Relaxed structures: R3m NiS(10-11) on I4/mmm PbF4(001)

4 cells of NiS(10-11) on 6 of PbF4(001), with [10-1-2] along [110]; the film is strained by +3.5% and −4.1% in the plane and +0.5% along its normal. The learned potential PET-MAD placed the film on the substrate, for up to three pairs of terminations. DFT then relaxed up to 6 Å on each side of the interface, with the rest of the substrate held and the rest of the film rigid, and the same atoms of each slab alone.

The interface (120 F, 48 Ni, 30 Pb and 48 S atoms), relaxed in r2SCAN+rVV10:
246
Lattice="4.2807 4.2807 0 -12.842 12.842 0 0 0 44.8" pbc="T T F"
F -0.01 4.284 6.6
F 4.27 4.284 6.6
F -4.291 8.565 6.6
F -0.01 8.565 6.6
F -8.572 12.845 6.6
F -4.291 12.845 6.6
F -0.007 2.141 8.514
F -2.145 4.276 8.514
F 2.136 4.276 8.514
F -4.288 6.421 8.514
F -0.007 6.421 8.514
F -6.426 8.557 8.514
F -2.145 8.557 8.514
F -8.568 10.702 8.514
F -4.288 10.702 8.514
F -10.706 12.838 8.514
F -6.426 12.838 8.514
F -8.568 14.983 8.514
Pb -0.004 4.282 8.556
Pb 4.277 4.282 8.556
Pb -4.285 8.563 8.556
Pb -0.004 8.563 8.556
Pb -8.565 12.843 8.556
Pb -4.285 12.843 8.556
F 0.001 0.005 10.526
F -4.28 4.285 10.526
F 0.001 4.285 10.526
F -8.56 8.566 10.526
F -4.28 8.566 10.526
F -8.56 12.847 10.526
F -2.139 2.143 10.577
F 2.142 2.143 10.577
F -6.42 6.423 10.577
F -2.139 6.423 10.577
F -10.7 10.704 10.577
F -6.42 10.704 10.577
Pb -2.14 2.14 12.55
F 0 2.14 12.55
Pb 2.14 2.14 12.55
F -2.14 4.281 12.55
F 2.14 4.281 12.55
Pb -6.421 6.421 12.55
F -4.281 6.421 12.55
Pb -2.14 6.421 12.55
F 0 6.421 12.55
F -6.421 8.561 12.55
F -2.14 8.561 12.55
Pb -10.702 10.702 12.55
F -8.561 10.702 12.55
Pb -6.421 10.702 12.55
F -4.281 10.702 12.55
F -10.702 12.842 12.55
F -6.421 12.842 12.55
F -8.561 14.982 12.55
F 0 0 14.414
F -4.281 4.281 14.414
F 0 4.281 14.414
F -8.561 8.561 14.414
F -4.281 8.561 14.414
F -8.561 12.842 14.414
F -2.14 2.14 14.531
F 2.14 2.14 14.531
F -6.421 6.421 14.531
F -2.14 6.421 14.531
F -10.702 10.702 14.531
F -6.421 10.702 14.531
Pb 0 0 16.396
F 0 2.14 16.396
Pb -4.281 4.281 16.396
F -2.14 4.281 16.396
Pb 0 4.281 16.396
F 2.14 4.281 16.396
F -4.281 6.421 16.396
F 0 6.421 16.396
Pb -8.561 8.561 16.396
F -6.421 8.561 16.396
Pb -4.281 8.561 16.396
F -2.14 8.561 16.396
F -8.561 10.702 16.396
F -4.281 10.702 16.396
F -10.702 12.842 16.396
Pb -8.561 12.842 16.396
F -6.421 12.842 16.396
F -8.561 14.982 16.396
F -2.14 2.14 18.26
F 2.14 2.14 18.26
F -6.421 6.421 18.26
F -2.14 6.421 18.26
F -10.702 10.702 18.26
F -6.421 10.702 18.26
F 0 0 18.377
F -4.281 4.281 18.377
F 0 4.281 18.377
F -8.561 8.561 18.377
F -4.281 8.561 18.377
F -8.561 12.842 18.377
Pb -2.14 2.14 20.241
F 0 2.14 20.241
Pb 2.14 2.14 20.241
F -2.14 4.281 20.241
F 2.14 4.281 20.241
Pb -6.421 6.421 20.241
F -4.281 6.421 20.241
Pb -2.14 6.421 20.241
F 0 6.421 20.241
F -6.421 8.561 20.241
F -2.14 8.561 20.241
Pb -10.702 10.702 20.241
F -8.561 10.702 20.241
Pb -6.421 10.702 20.241
F -4.281 10.702 20.241
F -10.702 12.842 20.241
F -6.421 12.842 20.241
F -8.561 14.982 20.241
F -12.709 12.845 21.783
F 2.239 2.311 22.244
F 2.086 6.13 22.24
F -4.912 8.156 22.199
F -0.106 8.638 22.16
F -10.505 10.527 22.21
F -6.061 11.054 22.19
F -2.258 6.813 22.291
F -2.355 10.269 22.275
F -0.678 4.092 22.438
F -8.4 12.674 22.374
F -7.491 8.964 22.885
Pb 3.487 4.317 23.651
Pb -1.405 8.511 23.708
F -8.43 14.994 23.937
F -0.427 6.531 24.034
Pb -5.742 8.256 24.029
Pb -5.123 12.701 24.04
F -11.282 13.331 24.026
Pb -9.263 13.106 24.143
Pb -0.987 4.486 24.392
F -5.055 6.206 24.378
F -3.434 8.443 24.383
F -2.996 4.634 24.5
F -5.709 10.254 24.619
F -9.506 11.131 24.645
F -3.213 11.441 24.604
F 0.962 4.005 24.768
F -7.603 12.852 25.643
F -1.353 2.709 25.663
F -1.305 8.206 25.898
F -8.279 9.151 26.102
F -9.695 14.213 26.06
F 0.094 0.56 26.156
F -5.66 8.13 26.183
F -1.037 5.468 26.338
Ni -0.742 1.732 27.236
Ni -1.922 6.91 27.207
Ni -8.442 13.53 27.249
Ni -7.227 8.265 27.333
S 1.853 4.521 27.388
S -3.606 5.56 27.364
S -4.464 10.907 27.362
S -9.946 11.815 27.403
S -2.523 8.446 28.649
Ni -6.117 10.977 28.726
S -6.954 12.941 28.727
Ni 1.953 2.923 28.794
S -1.403 3.196 28.75
Ni -3.385 3.997 28.812
Ni -4.47 9.307 28.767
Ni -11.488 12.037 28.85
S -8.93 14.943 28.821
S 0.591 1.192 28.861
Ni 0.315 4.594 28.867
Ni -5.113 5.6 28.895
S -0.448 6.575 28.87
S -5.88 7.588 28.9
S -7.832 9.627 28.929
Ni -9.83 10.351 28.934
S -4.611 10.84 30.341
S 1.849 4.457 30.373
S -3.52 5.535 30.356
Ni -1.856 7.221 30.444
S -9.941 11.946 30.383
Ni -0.762 1.881 30.48
Ni -8.254 13.606 30.459
Ni -7.193 8.266 30.554
Ni 1.645 2.598 31.546
Ni 0.576 7.955 31.528
Ni -4.788 9.008 31.549
Ni -6.455 10.675 31.529
Ni -0.016 4.282 31.553
Ni -1.099 9.62 31.556
Ni -5.846 14.369 31.571
Ni -7.52 16.046 31.556
S 0.36 0.884 32.111
S -1.746 3.006 32.105
S -0.718 6.241 32.091
S -2.825 8.341 32.08
S -8.172 9.425 32.149
S -7.125 12.638 32.093
S -9.236 14.75 32.092
S -6.038 7.291 32.152
S 1.254 3.882 33.314
S -4.096 4.952 33.314
S -5.167 10.303 33.314
S -10.517 11.373 33.314
Ni 2.907 5.533 33.548
Ni -2.444 6.604 33.548
Ni -3.514 11.954 33.548
Ni -8.865 13.025 33.548
Ni 0.914 1.847 34.467
Ni -0.778 3.541 34.469
Ni -0.156 7.198 34.467
Ni -5.507 8.268 34.467
Ni -1.848 8.892 34.469
Ni -7.199 9.962 34.469
Ni -6.577 13.619 34.467
Ni -8.27 15.313 34.469
S 3.875 4.411 35.163
S -1.476 5.481 35.163
S 1.785 6.503 35.163
S -3.566 7.573 35.163
S -2.546 10.832 35.163
S -7.897 11.902 35.163
S -4.636 12.924 35.163
S -9.987 13.994 35.163
S 0.5 3.124 36.331
S -0.571 8.475 36.331
S -5.921 9.545 36.331
S -6.992 14.896 36.331
Ni 2.176 4.799 36.67
Ni -3.174 5.87 36.67
Ni -4.245 11.22 36.67
Ni -9.595 12.291 36.67
Ni 0.323 1.041 37.127
Ni -1.585 2.951 37.125
Ni -0.747 6.392 37.127
Ni -6.098 7.462 37.127
Ni -2.655 8.302 37.125
Ni -8.006 9.372 37.125
Ni -7.168 12.813 37.127
Ni -9.076 14.723 37.125
S 3.502 3.763 38.129
S -1.849 4.833 38.129
S 1.137 6.13 38.124
S -4.214 7.2 38.124
S -2.919 10.184 38.129
S -8.27 11.254 38.129
S -5.285 12.55 38.124
S -10.635 13.621 38.124

The strained slab of R3m NiS(10-11) alone (48 Ni and 48 S atoms), relaxed in r2SCAN+rVV10:
96
Lattice="4.2807 4.2807 0 -12.842 12.842 0 0 0 24" pbc="T T F"
S 1.582 4.229 6.467
S -3.767 5.298 6.467
S -4.838 10.65 6.467
S -10.189 11.72 6.467
Ni 2.763 5.416 7.742
Ni -2.588 6.487 7.742
Ni -3.658 11.838 7.742
Ni -9.009 12.908 7.742
S 0.609 1.222 8.139
S -1.428 3.261 8.145
S -0.462 6.572 8.139
S -5.813 7.643 8.139
S -2.497 8.613 8.145
S -7.848 9.683 8.145
S -6.883 12.993 8.139
S -8.918 15.034 8.145
Ni 1.957 2.948 8.21
Ni -3.394 4.018 8.21
Ni 0.3 4.608 8.207
Ni -5.05 5.679 8.206
Ni -4.464 9.369 8.21
Ni -9.815 10.439 8.21
Ni -6.12 11.029 8.206
Ni -11.471 12.1 8.206
S 1.921 4.57 9.714
S -3.43 5.64 9.715
S -4.5 10.991 9.714
S -9.851 12.061 9.715
Ni -0.633 2.015 9.858
Ni -1.702 7.366 9.858
Ni -7.053 8.436 9.858
Ni -8.123 13.787 9.858
Ni 1.754 2.719 10.891
Ni -3.597 3.789 10.891
Ni 0.07 4.402 10.89
Ni -5.28 5.472 10.89
Ni -4.667 9.14 10.891
Ni -10.018 10.21 10.891
Ni -6.351 10.823 10.89
Ni -11.701 11.893 10.89
S 0.486 1.009 11.48
S -1.638 3.133 11.48
S -0.585 6.36 11.48
S -5.935 7.43 11.48
S -2.708 8.484 11.48
S -8.059 9.554 11.48
S -7.006 12.781 11.48
S -9.129 14.905 11.48
S 1.363 4.012 12.66
S -3.987 5.082 12.66
S -5.058 10.433 12.66
S -10.409 11.503 12.66
Ni -1.265 1.383 12.894
Ni -2.335 6.734 12.894
Ni -7.686 7.804 12.894
Ni -8.756 13.155 12.894
Ni 1.023 1.977 13.813
Ni -0.67 3.671 13.815
Ni -0.047 7.328 13.813
Ni -5.398 8.398 13.813
Ni -1.74 9.022 13.815
Ni -7.09 10.092 13.815
Ni -6.469 13.749 13.813
Ni -8.161 15.443 13.815
S 3.983 4.541 14.509
S -1.367 5.611 14.509
S 1.894 6.633 14.509
S -3.457 7.703 14.509
S -2.438 10.962 14.509
S -7.788 12.032 14.509
S -4.527 13.054 14.509
S -9.878 14.124 14.509
S 0.608 3.254 15.677
S -0.462 8.605 15.677
S -5.813 9.675 15.677
S -6.883 15.026 15.677
Ni 2.285 4.93 16.016
Ni -3.066 6 16.016
Ni -4.136 11.351 16.016
Ni -9.487 12.421 16.016
Ni 0.432 1.171 16.474
Ni -1.476 3.082 16.471
Ni -0.638 6.522 16.474
Ni -5.989 7.592 16.474
Ni -2.546 8.432 16.471
Ni -7.897 9.502 16.471
Ni -7.059 12.943 16.474
Ni -8.967 14.853 16.471
S 3.611 3.893 17.475
S -1.74 4.963 17.475
S 1.245 6.26 17.47
S -4.106 7.33 17.47
S -2.81 10.314 17.475
S -8.161 11.384 17.475
S -5.176 12.681 17.47
S -10.527 13.751 17.47
